Relaxed structures from a DFT study of Ta on Ga's site in Ga2O3 (C2/m)

They can include metastable forms and reference structures, such as a clean host or a free molecule. Learned potentials proposed many of the starting structures, and made any amorphous part.

A periodic cell (Ga67O102Ta, charge +2), relaxed in HSE06:
170
Lattice="-3.3664 -4.563 -11.2802 -1.3865 -12.168 5.6401 -10.8923 6.084 -5.6401" pbc="T T T"
Ga -13.565 1.52 -15.257
O -13.096 -4.565 -13.482
O -13.11 -1.518 -13.484
O -13.088 1.531 -13.487
Ga -10.196 -3.047 -12.936
Ga -10.191 -0.011 -12.94
O -9.212 -4.571 -12.64
O -9.201 -1.526 -12.648
Ga -13.449 -6.078 -12.324
Ga -13.419 -3.044 -12.329
Ga -13.414 0.008 -12.33
O -11.545 -6.088 -11.633
O -5.413 -4.571 -11.644
O -11.541 -3.042 -11.64
O -11.534 0.007 -11.646
O -13.614 -7.605 -10.911
O -7.455 -6.093 -10.943
O -13.597 -4.568 -10.915
O -7.461 -3.049 -10.923
O -13.589 -1.519 -10.921
Ga -11.733 -7.602 -10.25
Ga -11.719 -10.656 -10.243
Ga -5.564 -6.09 -10.249
Ga -11.718 -4.553 -10.24
Ga -5.58 -3.061 -10.229
Ga -11.706 -1.519 -10.23
Ga -11.715 1.519 -10.227
O -9.805 -7.606 -9.881
O -3.66 -6.087 -9.904
O -9.8 -4.546 -9.896
O -9.793 -1.513 -9.909
O -9.79 1.528 -9.928
Ga -8.831 -9.145 -9.735
Ga -8.832 -6.067 -9.734
Ga -8.8 -3.025 -9.628
Ga -8.816 0.006 -9.608
O -12.04 -12.165 -9.072
O -12.038 -9.124 -9.082
O -5.929 -7.608 -9.079
O -12.042 -6.085 -9.079
O -5.939 -4.585 -9.073
O -12.043 -3.043 -9.071
O -5.927 -1.54 -9.069
O -12.04 0.001 -9.074
O -12.039 3.042 -9.074
O -8.345 -12.193 -7.855
O -8.396 -9.103 -7.887
O -8.397 -6.106 -7.886
O -8.348 -3.018 -7.847
O -8.34 0.02 -7.843
Ga -5.456 -13.686 -7.299
Ga -5.455 -10.645 -7.307
Ga -11.659 -9.169 -7.311
Ga -5.351 -7.605 -7.346
Ga -11.662 -6.042 -7.308
Ga -5.461 -4.568 -7.305
Ga -11.589 -3.03 -7.297
Ga -5.466 -1.529 -7.294
Ga -11.585 0.006 -7.298
Ga -11.585 3.046 -7.297
O -4.476 -12.161 -7.003
O -10.582 -10.636 -7.019
O -4.447 -9.141 -7.001
O -10.629 -7.605 -7.015
O -4.446 -6.068 -7.003
O -10.59 -4.573 -7.015
O -4.481 -3.051 -7.004
O -10.595 -1.516 -7.006
O -10.594 1.527 -7.013
O -10.596 4.568 -7.018
Ga -8.679 -13.731 -6.696
Ga -8.699 -10.759 -6.662
Ta -8.688 -7.605 -6.728
Ga -8.708 -4.452 -6.656
Ga -2.565 -3.042 -6.687
Ga -8.688 -1.48 -6.684
Ga -8.686 1.534 -6.675
O -6.787 -7.602 -6.084
O -6.804 -13.684 -6.001
O -6.837 -10.597 -6.023
O -12.943 -9.121 -5.999
O -12.949 -6.087 -5.998
O -6.841 -4.612 -6.02
O -6.81 -1.532 -5.996
O -6.801 1.524 -5.995
O -8.85 -12.165 -5.267
O -8.871 -9.064 -5.273
O -8.875 -6.14 -5.274
O -2.702 -4.559 -5.282
O -8.859 -3.043 -5.261
O -2.72 -1.526 -5.28
O -8.852 0.005 -5.273
O -8.844 3.05 -5.275
Ga -6.962 -12.203 -4.572
Ga -13.122 -7.602 -4.581
Ga -6.965 -3.014 -4.577
Ga -6.966 0.012 -4.583
Ga -6.955 3.042 -4.588
Ga -6.916 -9.172 -4.542
Ga -6.918 -6.045 -4.547
O -5.058 -15.218 -4.266
O -5.057 -12.168 -4.274
O -5.029 -9.134 -4.285
O -11.191 -7.598 -4.296
O -5.031 -6.088 -4.286
O -11.185 -4.555 -4.284
O -5.058 -3.054 -4.276
O -11.192 -1.511 -4.265
O -5.055 -0.005 -4.274
O -11.185 1.526 -4.263
Ga -4.073 -13.695 -3.979
Ga -4.045 -10.661 -3.98
Ga -4.036 -7.611 -3.989
Ga -4.044 -4.562 -3.994
Ga -10.214 -3.03 -3.961
Ga -4.072 -1.527 -3.994
Ga -10.196 0.005 -3.974
Ga -10.186 3.043 -3.983
Ga -10.234 -9.118 -3.942
Ga -10.239 -6.075 -3.941
O -7.265 -7.606 -3.471
O -7.309 -10.664 -3.432
O -7.31 -4.551 -3.435
O -7.307 -1.513 -3.428
O -7.298 1.527 -3.427
O -3.603 -13.692 -2.206
O -3.592 -10.659 -2.207
O -9.721 -9.113 -2.199
O -3.595 -7.614 -2.214
O -9.725 -6.078 -2.197
O -3.591 -4.572 -2.222
O -9.741 -3.039 -2.195
O -3.593 -1.531 -2.225
O -3.587 1.503 -2.219
Ga -6.838 -7.606 -1.665
Ga -6.844 -4.558 -1.656
Ga -6.843 -1.521 -1.659
Ga -6.846 -10.653 -1.646
O -5.863 -12.177 -1.375
O -5.853 -9.13 -1.396
O -5.853 -6.081 -1.387
O -11.992 -4.559 -1.373
O -5.851 -3.042 -1.359
Ga -3.934 -9.134 -1.055
Ga -3.926 -6.095 -1.071
Ga -3.921 -3.05 -1.083
Ga -3.926 -0.012 -1.071
Ga -3.955 -12.173 -1.046
Ga -10.075 -7.598 -1.03
Ga -10.084 -4.556 -1.036
O -2.042 -9.132 -0.366
O -8.179 -7.599 -0.368
O -2.043 -6.082 -0.367
O -8.182 -4.559 -0.356
O -2.042 -3.044 -0.368
O -4.096 -7.606 0.35
O -4.09 -4.564 0.334
O -4.103 -10.65 0.355
O -10.238 -6.081 0.367
Ga -2.211 -7.599 1.045
Ga -2.196 -4.567 1.03
Ga -2.221 -10.636 1.052
O -6.429 -9.134 1.363
O -6.432 -6.102 1.374
Ga -5.447 -10.658 1.649
Ga -5.433 -7.625 1.645
O -2.537 -12.162 2.205
O -2.548 -9.118 2.204
O -2.568 -6.071 2.204
Ga -2.086 -12.165 3.983

A periodic cell (Ga67O102Ta, charge +1, net moment 1 μB), relaxed in HSE06:
170
Lattice="-3.3664 -4.563 -11.2802 -1.3865 -12.168 5.6401 -10.8923 6.084 -5.6401" pbc="T T T"
Ga -13.558 1.519 -15.257
O -13.099 -4.566 -13.484
O -13.111 -1.52 -13.485
O -13.089 1.528 -13.483
Ga -10.204 -3.053 -12.941
Ga -10.212 -0.022 -12.945
O -9.215 -1.534 -12.652
O -9.213 -4.57 -12.649
Ga -13.441 -6.084 -12.325
Ga -13.429 -3.045 -12.328
Ga -13.428 0.005 -12.327
O -11.544 -6.09 -11.64
O -5.407 -4.568 -11.641
O -11.55 -3.044 -11.645
O -11.55 -0.003 -11.644
O -13.602 -7.607 -10.914
O -7.457 -6.086 -10.928
O -13.6 -4.567 -10.917
O -7.462 -3.051 -10.916
O -13.603 -1.52 -10.92
Ga -11.714 -10.658 -10.244
Ga -11.71 -7.604 -10.247
Ga -5.566 -6.085 -10.241
Ga -11.715 -4.553 -10.242
Ga -5.57 -3.052 -10.23
Ga -11.716 -1.517 -10.232
Ga -11.717 1.52 -10.226
O -9.787 -7.606 -9.868
O -3.656 -6.086 -9.905
O -9.804 -4.547 -9.916
O -9.803 -1.515 -9.912
O -9.8 1.52 -9.916
Ga -8.812 -9.15 -9.668
Ga -8.812 -6.061 -9.669
Ga -8.81 -3.029 -9.625
Ga -8.815 0 -9.617
O -12.052 -12.175 -9.081
O -12.046 -9.127 -9.087
O -5.926 -7.606 -9.076
O -12.048 -6.084 -9.086
O -5.915 -4.572 -9.072
O -12.058 -3.037 -9.078
O -5.912 -1.533 -9.072
O -12.055 0.004 -9.074
O -12.036 3.048 -9.074
O -8.353 -12.21 -7.85
O -8.382 -9.215 -7.865
O -8.383 -5.995 -7.865
O -8.353 -3.001 -7.848
O -8.349 0.018 -7.846
Ga -5.452 -13.691 -7.298
Ga -5.45 -10.654 -7.3
Ga -11.656 -9.172 -7.315
Ga -5.38 -7.605 -7.331
Ga -11.657 -6.04 -7.313
Ga -5.453 -4.558 -7.299
Ga -11.607 -3.021 -7.302
Ga -5.459 -1.522 -7.297
Ga -11.595 0.01 -7.299
Ga -11.588 3.048 -7.296
O -4.463 -12.171 -7.008
O -10.62 -10.658 -7.018
O -4.454 -9.138 -7.004
O -10.653 -7.606 -7.02
O -4.452 -6.072 -7.006
O -10.624 -4.552 -7.017
O -4.467 -3.04 -7.007
O -10.608 -1.51 -7.01
O -10.601 1.527 -7.011
O -10.596 4.567 -7.017
Ga -8.687 -13.726 -6.686
Ga -8.703 -10.742 -6.67
Ta -8.704 -7.605 -6.703
Ga -8.708 -4.469 -6.669
Ga -2.56 -3.039 -6.681
Ga -8.695 -1.485 -6.684
Ga -8.69 1.531 -6.682
O -6.783 -7.604 -6.053
O -6.796 -13.698 -6
O -6.794 -10.651 -5.997
O -12.944 -9.123 -5.995
O -12.946 -6.084 -5.995
O -6.797 -4.561 -5.997
O -6.801 -1.516 -6
O -6.8 1.522 -5.999
O -8.851 -12.192 -5.272
O -8.856 -9.199 -5.282
O -8.859 -6.011 -5.282
O -2.708 -4.559 -5.276
O -8.856 -3.018 -5.272
O -2.711 -1.521 -5.273
O -8.854 0.008 -5.275
O -8.849 3.045 -5.28
Ga -6.95 -12.194 -4.588
Ga -6.935 -9.179 -4.558
Ga -13.1 -7.601 -4.585
Ga -6.937 -6.036 -4.561
Ga -6.955 -3.021 -4.592
Ga -6.962 0.005 -4.589
Ga -6.959 3.036 -4.595
O -5.043 -15.215 -4.265
O -5.04 -12.174 -4.264
O -5.038 -9.133 -4.272
O -11.16 -7.6 -4.299
O -5.04 -6.086 -4.276
O -11.188 -4.551 -4.273
O -5.046 -3.044 -4.266
O -11.191 -1.513 -4.267
O -5.049 -0.004 -4.269
O -11.186 1.526 -4.263
Ga -4.053 -13.696 -3.975
Ga -4.046 -10.657 -3.977
Ga -10.208 -9.134 -3.963
Ga -4.049 -7.609 -3.983
Ga -10.209 -6.064 -3.961
Ga -4.051 -4.561 -3.984
Ga -10.204 -3.029 -3.972
Ga -4.059 -1.522 -3.982
Ga -10.198 0.004 -3.977
Ga -10.188 3.042 -3.983
O -7.294 -7.607 -3.476
O -7.299 -10.671 -3.423
O -7.3 -4.542 -3.426
O -7.3 -1.516 -3.432
O -7.303 1.52 -3.433
O -3.589 -13.69 -2.2
O -3.591 -10.653 -2.201
O -9.727 -9.119 -2.204
O -3.598 -7.61 -2.209
O -9.726 -6.078 -2.202
O -3.596 -4.568 -2.211
O -9.735 -3.041 -2.202
O -3.59 -1.528 -2.211
O -3.59 1.502 -2.209
Ga -6.847 -7.606 -1.678
Ga -6.836 -4.557 -1.652
Ga -6.838 -1.523 -1.661
Ga -6.84 -10.653 -1.645
O -5.853 -12.173 -1.367
O -5.855 -9.124 -1.392
O -5.854 -6.087 -1.392
O -11.986 -4.562 -1.371
O -5.848 -3.041 -1.354
Ga -3.935 -6.091 -1.057
Ga -3.927 -3.047 -1.061
Ga -3.93 -0.011 -1.054
Ga -3.948 -12.171 -1.039
Ga -3.939 -9.128 -1.047
Ga -10.074 -7.6 -1.042
Ga -10.076 -4.557 -1.04
O -2.052 -9.122 -0.361
O -8.183 -7.605 -0.375
O -2.047 -6.081 -0.363
O -8.178 -4.559 -0.358
O -2.042 -3.043 -0.363
O -4.095 -4.566 0.348
O -4.102 -10.647 0.363
O -4.102 -7.604 0.359
O -10.235 -6.084 0.363
Ga -2.212 -7.601 1.048
Ga -2.202 -4.567 1.038
Ga -2.215 -10.637 1.053
O -6.434 -9.137 1.361
O -6.436 -6.102 1.357
Ga -5.446 -10.655 1.659
Ga -5.445 -7.621 1.653
O -2.53 -12.166 2.206
O -2.549 -9.121 2.208
O -2.552 -6.078 2.208
Ga -2.083 -12.165 3.985

A periodic cell (Ga67O102Ta, charge +2), relaxed in DD-r2SCAN (26.5% exact exchange):
170
Lattice="-3.3153 -4.5262 -11.2031 -1.3831 -12.0698 5.6015 -10.7797 6.0349 -5.6015" pbc="T T T"
Ga -13.405 1.509 -15.151
O -12.939 -4.528 -13.389
O -12.955 -1.504 -13.391
O -12.931 1.521 -13.393
Ga -10.077 -0.011 -12.851
Ga -10.081 -3.022 -12.847
O -9.1 -4.534 -12.556
O -9.09 -1.514 -12.563
Ga -13.297 -6.029 -12.238
Ga -13.268 -3.019 -12.242
Ga -13.264 0.01 -12.243
O -5.338 -4.533 -11.558
O -11.408 -3.016 -11.556
O -11.402 0.008 -11.561
O -11.411 -6.039 -11.549
O -7.367 -6.043 -10.87
O -7.373 -3.025 -10.851
O -13.468 -7.542 -10.839
O -13.451 -4.53 -10.843
O -13.444 -1.506 -10.849
Ga -11.592 -10.571 -10.172
Ga -11.604 -7.54 -10.18
Ga -5.495 -6.039 -10.176
Ga -11.59 -4.514 -10.171
Ga -5.51 -3.035 -10.159
Ga -11.579 -1.506 -10.159
Ga -11.587 1.508 -10.155
O -9.681 1.516 -9.855
O -9.696 -7.544 -9.804
O -3.61 -6.037 -9.83
O -9.693 -4.506 -9.826
O -9.685 -1.5 -9.837
Ga -8.727 -9.073 -9.667
Ga -8.728 -6.014 -9.666
Ga -8.695 -2.999 -9.561
Ga -8.71 0.006 -9.541
O -11.919 -12.067 -9.008
O -11.918 -9.05 -9.021
O -5.867 -7.546 -9.011
O -11.921 -6.034 -9.018
O -5.874 -4.546 -9.008
O -11.923 -3.017 -9.007
O -5.863 -1.526 -9.006
O -11.919 0.002 -9.01
O -11.916 3.019 -9.009
O -8.245 -12.094 -7.8
O -8.294 -9.039 -7.834
O -8.296 -6.046 -7.833
O -8.248 -2.991 -7.793
O -8.239 0.02 -7.788
Ga -5.394 -10.561 -7.254
Ga -11.547 -9.096 -7.262
Ga -5.288 -7.542 -7.291
Ga -11.551 -5.991 -7.26
Ga -5.4 -4.528 -7.253
Ga -5.396 -13.576 -7.248
Ga -11.473 -3.005 -7.246
Ga -5.407 -1.514 -7.244
Ga -11.468 0.007 -7.246
Ga -11.467 3.022 -7.244
O -4.417 -12.064 -6.957
O -10.471 -10.548 -6.972
O -4.389 -9.068 -6.954
O -10.524 -7.542 -6.97
O -4.388 -6.016 -6.956
O -10.479 -4.536 -6.969
O -4.423 -3.024 -6.957
O -10.481 -1.503 -6.959
O -10.479 1.515 -6.966
O -10.481 4.532 -6.971
Ta -8.596 -7.543 -6.686
Ga -8.583 -13.619 -6.648
Ga -8.604 -10.671 -6.617
Ga -8.613 -4.415 -6.612
Ga -2.528 -3.015 -6.638
Ga -8.594 -1.468 -6.637
Ga -8.59 1.522 -6.627
O -6.726 -13.574 -5.955
O -6.757 -10.514 -5.976
O -12.809 -9.046 -5.95
O -6.706 -7.54 -6.032
O -6.762 -4.571 -5.974
O -6.732 -1.518 -5.951
O -12.815 -6.037 -5.95
O -6.723 1.512 -5.949
O -8.76 -12.068 -5.234
O -8.778 -8.996 -5.239
O -8.783 -6.084 -5.24
O -2.669 -4.522 -5.247
O -8.769 -3.016 -5.229
O -2.688 -1.512 -5.245
O -8.762 0.007 -5.239
O -8.754 3.026 -5.242
Ga -6.894 0.012 -4.551
Ga -6.883 3.017 -4.555
Ga -6.889 -12.102 -4.542
Ga -6.844 -9.097 -4.51
Ga -12.99 -7.54 -4.549
Ga -6.846 -5.996 -4.515
Ga -6.893 -2.991 -4.548
O -4.974 -9.059 -4.25
O -11.076 -7.536 -4.263
O -4.977 -6.039 -4.252
O -11.073 -4.516 -4.251
O -5.004 -15.094 -4.231
O -5.002 -12.068 -4.24
O -5.005 -3.03 -4.242
O -11.081 -1.497 -4.231
O -5.002 -0.006 -4.24
O -11.074 1.516 -4.228
Ga -3.992 -10.574 -3.951
Ga -3.984 -7.549 -3.958
Ga -3.993 -4.525 -3.964
Ga -4.022 -1.515 -3.964
Ga -10.077 3.02 -3.953
Ga -4.021 -13.583 -3.949
Ga -10.124 -9.045 -3.913
Ga -10.129 -6.024 -3.912
Ga -10.104 -3.003 -3.933
Ga -10.087 0.007 -3.944
O -7.241 -10.577 -3.407
O -7.199 -7.544 -3.445
O -7.243 -4.514 -3.411
O -7.239 -1.501 -3.405
O -7.232 1.514 -3.402
O -3.554 -13.58 -2.189
O -3.543 -10.573 -2.19
O -9.616 -9.039 -2.182
O -3.548 -7.552 -2.197
O -9.619 -6.029 -2.18
O -3.544 -4.534 -2.204
O -9.635 -3.014 -2.179
O -3.546 -1.518 -2.208
O -3.541 1.492 -2.202
Ga -6.775 -7.543 -1.653
Ga -6.783 -10.566 -1.635
Ga -6.781 -4.52 -1.645
Ga -6.78 -1.508 -1.649
O -5.802 -12.077 -1.368
O -5.792 -9.055 -1.388
O -5.792 -6.03 -1.379
O -11.873 -4.522 -1.365
O -5.791 -3.017 -1.349
Ga -3.885 -6.046 -1.061
Ga -3.88 -3.024 -1.072
Ga -3.884 -0.011 -1.062
Ga -3.915 -12.074 -1.035
Ga -3.893 -9.059 -1.045
Ga -9.975 -7.536 -1.021
Ga -9.984 -4.519 -1.026
O -2.019 -9.057 -0.358
O -8.098 -7.538 -0.36
O -2.02 -6.033 -0.358
O -2.019 -3.019 -0.358
O -8.099 -4.521 -0.348
O -4.06 -7.543 0.346
O -4.053 -4.526 0.331
O -4.067 -10.563 0.351
O -10.144 -6.031 0.362
Ga -2.202 -10.55 1.046
Ga -2.193 -7.537 1.039
Ga -2.179 -4.529 1.026
O -6.373 -9.061 1.358
O -6.376 -6.055 1.368
Ga -5.393 -10.572 1.641
Ga -5.38 -7.565 1.635
O -2.523 -12.063 2.193
O -2.535 -9.043 2.192
O -2.555 -6.021 2.193
Ga -2.077 -12.067 3.958

A periodic cell (Ga67O102Ta, charge +1, net moment 1 μB), relaxed in DD-r2SCAN (26.5% exact exchange):
170
Lattice="-3.3153 -4.5262 -11.2031 -1.3831 -12.0698 5.6015 -10.7797 6.0349 -5.6015" pbc="T T T"
Ga -13.399 1.507 -15.151
O -12.943 -4.529 -13.392
O -12.956 -1.506 -13.392
O -12.933 1.518 -13.391
Ga -10.09 -3.028 -12.852
Ga -10.096 -0.022 -12.856
O -9.101 -4.533 -12.566
O -9.103 -1.521 -12.567
Ga -13.291 -6.035 -12.241
Ga -13.279 -3.02 -12.243
Ga -13.277 0.006 -12.241
O -11.411 -6.04 -11.557
O -5.333 -4.531 -11.558
O -11.418 -3.017 -11.562
O -11.418 -0.001 -11.56
O -7.369 -6.037 -10.858
O -13.457 -7.545 -10.844
O -13.455 -4.529 -10.846
O -7.375 -3.027 -10.845
O -13.458 -1.507 -10.849
Ga -11.588 -10.572 -10.175
Ga -11.582 -7.542 -10.177
Ga -5.497 -6.035 -10.17
Ga -11.588 -4.515 -10.173
Ga -5.5 -3.027 -10.161
Ga -11.589 -1.504 -10.163
Ga -11.59 1.508 -10.156
O -9.678 -7.544 -9.795
O -3.607 -6.036 -9.833
O -9.697 -4.508 -9.848
O -9.695 -1.502 -9.842
O -9.693 1.507 -9.844
Ga -8.708 -9.078 -9.604
Ga -8.708 -6.009 -9.605
Ga -8.705 -3.003 -9.559
Ga -8.709 0 -9.55
O -11.93 -12.076 -9.018
O -11.926 -9.054 -9.027
O -5.864 -7.544 -9.01
O -11.928 -6.033 -9.026
O -5.85 -4.534 -9.01
O -11.936 -3.012 -9.015
O -5.848 -1.52 -9.01
O -11.933 0.004 -9.011
O -11.913 3.024 -9.01
O -8.253 -12.112 -7.797
O -8.276 -9.151 -7.818
O -8.277 -5.936 -7.818
O -8.253 -2.975 -7.795
O -8.248 0.019 -7.793
Ga -5.391 -10.568 -7.25
Ga -11.543 -9.099 -7.267
Ga -5.319 -7.543 -7.278
Ga -11.544 -5.988 -7.266
Ga -11.488 -2.996 -7.252
Ga -5.392 -13.58 -7.248
Ga -5.395 -4.52 -7.25
Ga -5.4 -1.509 -7.248
Ga -11.478 0.011 -7.249
Ga -11.471 3.024 -7.245
O -4.406 -12.073 -6.963
O -10.505 -10.57 -6.973
O -4.397 -9.065 -6.959
O -10.55 -7.543 -6.978
O -4.395 -6.02 -6.96
O -10.509 -4.516 -6.972
O -4.411 -3.014 -6.962
O -10.493 -1.497 -6.965
O -10.487 1.516 -6.965
O -10.482 4.531 -6.971
Ta -8.613 -7.543 -6.661
Ga -8.591 -13.615 -6.639
Ga -8.606 -10.656 -6.625
Ga -8.612 -4.432 -6.625
Ga -2.523 -3.013 -6.633
Ga -8.599 -1.472 -6.637
Ga -8.594 1.519 -6.635
O -6.718 -13.587 -5.955
O -6.717 -10.567 -5.953
O -6.702 -7.542 -6.002
O -6.721 -4.521 -5.954
O -6.724 -1.502 -5.955
O -6.722 1.51 -5.953
O -12.809 -9.05 -5.948
O -12.812 -6.033 -5.948
O -8.761 -12.093 -5.24
O -8.764 -9.13 -5.245
O -8.767 -5.956 -5.245
O -2.676 -4.522 -5.244
O -8.766 -2.993 -5.24
O -2.679 -1.508 -5.24
O -8.764 0.009 -5.242
O -8.758 3.021 -5.247
Ga -6.878 -12.094 -4.557
Ga -12.968 -7.539 -4.554
Ga -6.883 -2.996 -4.561
Ga -6.89 0.006 -4.558
Ga -6.887 3.013 -4.563
Ga -6.864 -9.104 -4.527
Ga -6.866 -5.988 -4.53
O -11.046 -7.538 -4.268
O -4.989 -15.091 -4.232
O -4.987 -12.075 -4.232
O -4.984 -9.059 -4.24
O -4.987 -6.036 -4.244
O -11.078 -4.512 -4.24
O -4.993 -3.018 -4.234
O -11.08 -1.499 -4.235
O -4.996 -0.003 -4.237
O -11.076 1.515 -4.23
Ga -3.998 -7.547 -3.955
Ga -4.001 -4.524 -3.956
Ga -4.009 -1.509 -3.954
Ga -10.079 3.018 -3.955
Ga -4.002 -13.584 -3.947
Ga -3.995 -10.57 -3.949
Ga -10.099 -9.062 -3.934
Ga -10.101 -6.013 -3.932
Ga -10.095 -3.003 -3.945
Ga -10.09 0.005 -3.949
O -7.229 -7.545 -3.45
O -7.23 -10.585 -3.399
O -7.231 -4.504 -3.402
O -7.233 -1.503 -3.409
O -7.236 1.509 -3.408
O -3.542 -13.579 -2.185
O -3.544 -10.567 -2.186
O -9.623 -9.045 -2.188
O -3.551 -7.548 -2.194
O -9.621 -6.028 -2.186
O -3.549 -4.53 -2.196
O -9.631 -3.016 -2.187
O -3.543 -1.515 -2.196
O -3.543 1.491 -2.195
Ga -6.784 -7.544 -1.667
Ga -6.775 -1.51 -1.651
Ga -6.777 -10.566 -1.634
Ga -6.772 -4.52 -1.641
O -5.793 -12.074 -1.36
O -5.795 -9.05 -1.385
O -5.794 -6.037 -1.386
O -11.868 -4.525 -1.364
O -5.787 -3.015 -1.346
Ga -3.886 -3.021 -1.053
Ga -3.907 -12.072 -1.031
Ga -3.898 -9.054 -1.039
Ga -9.975 -7.538 -1.033
Ga -3.893 -6.041 -1.049
Ga -9.977 -4.519 -1.032
Ga -3.888 -0.011 -1.047
O -2.028 -9.048 -0.355
O -8.102 -7.543 -0.368
O -2.025 -6.032 -0.357
O -8.096 -4.521 -0.352
O -2.019 -3.018 -0.355
O -4.058 -4.528 0.341
O -4.067 -10.56 0.357
O -4.066 -7.542 0.353
O -10.142 -6.035 0.357
Ga -2.197 -10.55 1.046
Ga -2.194 -7.539 1.04
Ga -2.185 -4.529 1.032
O -6.38 -6.054 1.349
O -6.377 -9.063 1.355
Ga -5.392 -10.568 1.649
Ga -5.391 -7.56 1.642
O -2.517 -12.068 2.192
O -2.536 -9.047 2.194
O -2.539 -6.029 2.193
Ga -2.075 -12.066 3.957

A periodic cell (Ga67O102Ta, charge +2), relaxed in r2SCAN:
170
Lattice="-3.3555 -4.5596 -11.2827 -1.3864 -12.1589 5.6413 -10.8701 6.0794 -5.6413" pbc="T T T"
Ga -13.528 1.52 -15.256
O -13.048 -4.561 -13.483
O -13.063 -1.516 -13.485
O -13.039 1.532 -13.488
Ga -10.176 -3.044 -12.941
Ga -10.172 -0.011 -12.944
O -9.177 -1.525 -12.654
O -9.187 -4.567 -12.646
Ga -13.416 -6.073 -12.326
Ga -13.387 -3.041 -12.33
Ga -13.382 0.01 -12.331
O -11.515 -6.082 -11.629
O -5.393 -4.567 -11.638
O -11.511 -3.039 -11.635
O -11.504 0.008 -11.64
O -7.438 -6.088 -10.95
O -13.587 -7.598 -10.918
O -13.57 -4.564 -10.922
O -7.445 -3.048 -10.93
O -13.563 -1.517 -10.928
Ga -11.707 -7.596 -10.251
Ga -11.695 -10.649 -10.243
Ga -5.55 -6.084 -10.247
Ga -11.693 -4.548 -10.241
Ga -5.565 -3.056 -10.23
Ga -11.681 -1.517 -10.23
Ga -11.689 1.519 -10.226
O -9.785 -7.599 -9.871
O -3.65 -6.081 -9.898
O -9.781 -4.54 -9.891
O -9.772 -1.511 -9.904
O -9.768 1.527 -9.924
Ga -8.808 -9.14 -9.737
Ga -8.808 -6.059 -9.737
Ga -8.774 -3.022 -9.625
Ga -8.79 0.006 -9.605
O -12.032 -12.156 -9.072
O -12.029 -9.117 -9.085
O -5.933 -7.601 -9.075
O -12.033 -6.08 -9.082
O -5.941 -4.58 -9.074
O -12.035 -3.039 -9.071
O -5.929 -1.537 -9.071
O -12.031 0.002 -9.074
O -12.029 3.04 -9.073
O -8.309 -12.182 -7.854
O -8.362 -9.104 -7.892
O -8.364 -6.092 -7.89
O -8.313 -3.015 -7.846
O -8.303 0.02 -7.842
Ga -5.447 -13.676 -7.302
Ga -5.446 -10.638 -7.309
Ga -11.645 -9.163 -7.314
Ga -5.341 -7.598 -7.345
Ga -11.648 -6.035 -7.312
Ga -5.451 -4.562 -7.308
Ga -11.57 -3.027 -7.3
Ga -5.458 -1.526 -7.298
Ga -11.565 0.007 -7.3
Ga -11.564 3.044 -7.298
O -4.461 -12.153 -7.008
O -10.56 -10.626 -7.024
O -4.433 -9.134 -7.005
O -10.611 -7.598 -7.021
O -4.431 -6.06 -7.007
O -10.568 -4.569 -7.02
O -4.467 -3.046 -7.009
O -10.571 -1.515 -7.011
O -10.569 1.526 -7.018
O -10.57 4.565 -7.023
Ga -8.659 -13.718 -6.695
Ga -8.68 -10.747 -6.662
Ta -8.671 -7.599 -6.74
Ga -8.689 -4.451 -6.657
Ga -2.556 -3.038 -6.686
Ga -8.669 -1.48 -6.684
Ga -8.665 1.533 -6.675
O -6.767 -7.596 -6.072
O -6.785 -13.675 -5.995
O -6.817 -10.592 -6.016
O -12.914 -9.113 -5.99
O -12.92 -6.082 -5.989
O -6.821 -4.604 -6.014
O -6.79 -1.528 -5.99
O -6.782 1.523 -5.99
O -8.835 -12.159 -5.273
O -8.853 -9.062 -5.28
O -8.858 -6.13 -5.28
O -2.697 -4.555 -5.287
O -8.844 -3.037 -5.267
O -2.715 -1.523 -5.284
O -8.836 0.007 -5.278
O -8.829 3.048 -5.281
Ga -6.948 -12.19 -4.573
Ga -13.096 -7.596 -4.579
Ga -6.951 -3.014 -4.578
Ga -6.952 0.011 -4.583
Ga -6.941 3.04 -4.587
Ga -6.905 -9.161 -4.544
Ga -6.907 -6.043 -4.548
O -5.048 -15.205 -4.259
O -5.046 -12.157 -4.268
O -5.019 -9.126 -4.279
O -11.168 -7.592 -4.292
O -5.021 -6.084 -4.28
O -11.163 -4.55 -4.279
O -5.048 -3.052 -4.269
O -11.171 -1.508 -4.258
O -5.045 -0.005 -4.267
O -11.164 1.527 -4.256
Ga -4.058 -13.683 -3.975
Ga -4.03 -10.651 -3.976
Ga -4.021 -7.605 -3.985
Ga -4.03 -4.559 -3.99
Ga -10.188 -3.026 -3.958
Ga -4.058 -1.526 -3.99
Ga -10.17 0.006 -3.97
Ga -10.16 3.042 -3.979
Ga -10.206 -9.111 -3.939
Ga -10.211 -6.069 -3.939
O -7.268 -7.6 -3.469
O -7.311 -10.653 -3.432
O -7.312 -4.548 -3.435
O -7.309 -1.513 -3.429
O -7.301 1.526 -3.426
O -3.576 -13.68 -2.204
O -3.565 -10.651 -2.205
O -9.683 -9.106 -2.198
O -3.569 -7.608 -2.213
O -9.687 -6.073 -2.196
O -3.565 -4.568 -2.221
O -9.703 -3.036 -2.194
O -3.567 -1.528 -2.224
O -3.562 1.504 -2.217
Ga -6.829 -7.599 -1.666
Ga -6.835 -4.554 -1.66
Ga -6.834 -1.519 -1.662
Ga -6.838 -10.644 -1.649
O -5.849 -12.166 -1.38
O -5.838 -9.122 -1.399
O -5.838 -6.075 -1.389
O -11.966 -4.555 -1.377
O -5.837 -3.04 -1.36
Ga -3.924 -9.126 -1.053
Ga -3.916 -6.09 -1.07
Ga -3.911 -3.046 -1.083
Ga -3.916 -0.01 -1.071
Ga -3.946 -12.163 -1.044
Ga -10.053 -7.592 -1.03
Ga -10.063 -4.553 -1.036
O -2.034 -9.124 -0.358
O -8.16 -7.593 -0.36
O -2.035 -6.077 -0.359
O -2.034 -3.041 -0.359
O -8.162 -4.555 -0.348
O -4.091 -7.599 0.346
O -4.084 -4.559 0.33
O -4.098 -10.641 0.352
O -10.222 -6.075 0.362
Ga -2.208 -7.592 1.047
Ga -2.193 -4.562 1.035
Ga -2.217 -10.628 1.055
O -6.42 -9.127 1.37
O -6.424 -6.099 1.381
Ga -5.432 -10.649 1.655
Ga -5.418 -7.619 1.65
O -2.55 -12.152 2.208
O -2.561 -9.11 2.207
O -2.581 -6.065 2.207
Ga -2.088 -12.156 3.984
